Relaxed structures: AuSn4 with Pt on 1 of 4 Au sites and Sb on 2 of 16 Sn sites

The cell and atoms relaxed within their starting symmetry. The learned potential PET-MAD chose the sites of any additives.

The crystal (Au3PtSb2Sn14), relaxed in r2SCAN:
20
Lattice="6.8095 0.1684 -0.2333 3.4404 8.603 -0.1551 2.8888 -1.1009 8.6416" pbc="T T T"
Au 8.212 4.398 -0.182
Au 6.778 0.195 -0.135
Sn 2.383 1.562 0.193
Sb 8.097 6.986 1.007
Sn 3.916 4.315 1.43
Sn 5.149 7.096 1.61
Sn 6.366 1.117 2.583
Sn 7.48 3.947 2.603
Sn 3.317 1.197 3.1
Sn 9.219 6.768 3.783
Au 9.962 4.003 4.003
Pt 11.611 8.213 3.951
Sn 5.566 5.378 4.415
Sn 7.838 2.132 5.344
Sn 3.732 -0.609 5.813
Sn 4.83 2.274 5.98
Sn 9.694 4.996 6.666
Sn 10.745 7.834 6.653
Sb 6.79 5.119 7.135
Sn 8.75 1.771 8.23
